Relaxed surfaces of TiCrIr2 (I4/mmm)

Miller indices refer to the conventional cell with roughly a = 4.0 Å, c = 7.1 Å. A slab's termination, or an adsorbate's site, needn't be the most stable one. Unless it was free, the lattice is the bulk crystal's, which may come from another functional.

A (112) slab (20 Cr, 40 Ir and 20 Ti atoms), relaxed in r2SCAN:
80
Lattice="10.7196 0 0 4.7131 9.6333 0 0 0 23.5741" pbc="T T F"
Cr 1.1 0.696 7.181
Cr 4.945 3.097 7.196
Cr 8.816 5.513 7.181
Cr 12.661 7.913 7.196
Ti 6.454 0.685 7.323
Ti 10.293 3.079 7.327
Ti 3.451 5.502 7.323
Ti 7.29 7.895 7.327
Ir 9.142 0.663 7.544
Ir 7.615 3.119 7.537
Ir 6.139 5.48 7.544
Ir 4.612 7.935 7.537
Ir 3.763 0.719 7.555
Ir 2.287 3.08 7.552
Ir 11.479 5.536 7.555
Ir 10.003 7.897 7.552
Ir 5.756 1.919 9.501
Ir 11.117 1.918 9.515
Ir 4.221 4.321 9.525
Ir 9.606 4.33 9.497
Ir 8.114 6.735 9.515
Ir 13.472 6.735 9.501
Ir 6.602 9.146 9.497
Ir 11.938 9.138 9.525
Ti 3.068 1.919 9.623
Cr 8.4 1.914 9.604
Ti 6.925 4.334 9.606
Cr 12.273 4.317 9.618
Cr 5.397 6.73 9.604
Ti 10.785 6.735 9.623
Cr 9.27 9.134 9.618
Ti 14.641 9.15 9.606
Cr 0.638 0.404 11.772
Ir 3.329 0.397 11.787
Ti 6.006 0.407 11.809
Ir 8.689 0.426 11.778
Ir 1.823 2.829 11.787
Cr 4.514 2.822 11.802
Ir 7.182 2.799 11.796
Ti 9.865 2.819 11.765
Ti 3.002 5.224 11.809
Ir 5.686 5.243 11.778
Cr 8.354 5.221 11.772
Ir 11.045 5.213 11.787
Ir 4.178 7.616 11.796
Ti 6.862 7.635 11.765
Ir 9.539 7.646 11.787
Cr 12.23 7.638 11.802
Ti 2.083 1.307 13.951
Cr 7.471 1.312 13.97
Ti 5.943 3.709 13.968
Ir 8.647 3.721 14.049
Cr 11.314 3.726 13.956
Cr 4.468 6.129 13.97
Ti 9.799 6.124 13.951
Ir 5.643 8.538 14.049
Cr 8.311 8.542 13.956
Ti 13.659 8.525 13.968
Ir 4.754 1.307 14.06
Ir 10.115 1.307 14.074
Ir 3.262 3.713 14.077
Ir 7.112 6.124 14.074
Ir 12.47 6.124 14.06
Ir 10.978 8.529 14.077
Ir 2.865 0.145 16.023
Ir 8.256 0.107 16.037
Ir 1.388 2.506 16.019
Ir 6.729 2.563 16.03
Ir 5.253 4.924 16.037
Ir 10.581 4.962 16.023
Ir 9.105 7.323 16.019
Ir 3.726 7.379 16.03
Ti 5.578 0.147 16.247
Ti 2.575 4.964 16.247
Ti 9.417 2.541 16.251
Ti 6.413 7.357 16.251
Cr 0.207 0.129 16.378
Cr 4.052 2.529 16.393
Cr 7.923 4.946 16.378
Cr 11.768 7.346 16.393

A (102) slab (8 Cr, 16 Ir and 8 Ti atoms), relaxed in r2SCAN:
32
Lattice="4.0154 0 0 0 10.7196 0 0 0 24.0135" pbc="T T F"
Cr 2.008 6.239 7.28
Ti 2.008 0.904 7.523
Ir 2.008 3.595 7.565
Ir 2.008 8.891 7.58
Ir 0 7.351 8.621
Ir 0 1.955 8.656
Ti 0 4.724 8.666
Cr 0 10.046 8.655
Ir 2.008 0.547 10.031
Cr 2.008 3.209 10.028
Ir 2.008 5.897 9.99
Ti 2.008 8.581 10.029
Ir 0 4.395 11.331
Cr 0 7.068 11.278
Ir 0 9.745 11.323
Ti 0 1.705 11.371
Ti 2.008 5.573 12.642
Cr 2.008 0.21 12.736
Ir 2.008 2.883 12.683
Ir 2.008 8.253 12.691
Ir 0 1.381 14.024
Cr 0 4.068 13.986
Ir 0 6.731 13.983
Ti 0 9.416 13.984
Ti 2.008 2.554 15.348
Ir 2.008 5.323 15.358
Cr 2.008 7.951 15.358
Ir 2.008 10.646 15.392
Ir 0 3.683 16.448
Ir 0 9.107 16.434
Ti 0 6.374 16.49
Cr 0 1.039 16.733

A (001) slab (8 Cr, 16 Ir and 8 Ti atoms), relaxed in r2SCAN with the first 16 atoms held:
32
Lattice="4.0154 0 0 0 8.0241 0 0 0 27.1397" pbc="T T F"
Ir 2.008 0.001 10.904
Ir 0 2.005 10.906
Ir 2.008 4.013 10.904
Ir 0 6.017 10.906
Cr 0 0.003 12.682
Ti 2.008 2.004 12.682
Cr 0 4.015 12.682
Ti 2.008 6.016 12.682
Ir 2.008 0.001 14.46
Ir 0 2.005 14.458
Ir 2.008 4.013 14.46
Ir 0 6.017 14.458
Ti 0 0.002 16.236
Cr 2.008 2.003 16.236
Ti 0 4.014 16.236
Cr 2.008 6.015 16.236
Ir 0 1.998 7.497
Ir 2.008 4.003 7.492
Ir 0 6.01 7.497
Ir 2.008 8.015 7.492
Cr 2.008 1.998 9.056
Ti 0 4.008 9.08
Cr 2.008 6.01 9.056
Ti 0 8.02 9.08
Ir 2.008 0.03 18.083
Ir 0 2.025 18.074
Ir 2.008 4.042 18.083
Ir 0 6.037 18.074
Ti 2.008 2.018 19.647
Ti 2.008 6.03 19.647
Cr 0 0.014 19.852
Cr 0 4.026 19.852

A (110) slab (16 Cr, 32 Ir and 16 Ti atoms), relaxed in r2SCAN with the first 32 atoms held:
64
Lattice="7.1079 0 0 0 11.3525 0 0 0 24.636" pbc="T T F"
Ir 1.776 1.415 10.188
Ir 5.332 1.415 10.188
Ir 1.778 4.254 10.189
Ir 5.33 4.254 10.189
Ir 1.776 7.091 10.188
Ir 5.332 7.091 10.188
Ir 1.778 9.931 10.189
Ir 5.33 9.931 10.189
Cr 0 2.835 11.61
Ti 3.554 2.835 11.609
Ti 0 5.67 11.606
Cr 3.554 5.67 11.606
Cr 0 8.512 11.61
Ti 3.554 8.511 11.609
Ti 0 11.346 11.606
Cr 3.554 11.346 11.606
Ir 1.778 1.414 13.027
Ir 5.33 1.414 13.027
Ir 1.776 4.251 13.026
Ir 5.332 4.251 13.026
Ir 1.778 7.09 13.027
Ir 5.33 7.09 13.027
Ir 1.776 9.927 13.026
Ir 5.332 9.927 13.026
Ti 0 2.83 14.444
Cr 3.554 2.829 14.444
Cr 0 5.671 14.448
Ti 3.554 5.671 14.447
Ti 0 8.506 14.444
Cr 3.554 8.505 14.444
Cr 0 11.348 14.448
Ti 3.554 11.347 14.447
Ir 1.78 1.417 7.494
Ir 5.328 1.417 7.494
Ir 1.777 4.254 7.5
Ir 5.331 4.254 7.5
Ir 1.78 7.093 7.494
Ir 5.328 7.093 7.494
Ir 1.777 9.93 7.5
Ir 5.331 9.93 7.5
Cr 0 0.002 8.692
Ti 3.554 -0.001 8.671
Ti 0 2.826 8.661
Cr 3.554 2.84 8.696
Cr 0 5.678 8.692
Ti 3.554 5.675 8.671
Ti 0 8.502 8.661
Cr 3.554 8.517 8.696
Ir 1.747 1.412 15.901
Ir 5.361 1.412 15.901
Ir 1.774 4.241 15.909
Ir 5.334 4.241 15.909
Ir 1.747 7.088 15.901
Ir 5.361 7.088 15.901
Ir 1.774 9.918 15.909
Ir 5.334 9.918 15.909
Ti 3.554 2.803 17.134
Ti 3.554 8.479 17.134
Ti 0 5.673 17.17
Ti 0 11.35 17.17
Cr 0 2.843 17.293
Cr 3.554 5.64 17.272
Cr 0 8.519 17.293
Cr 3.554 11.316 17.272
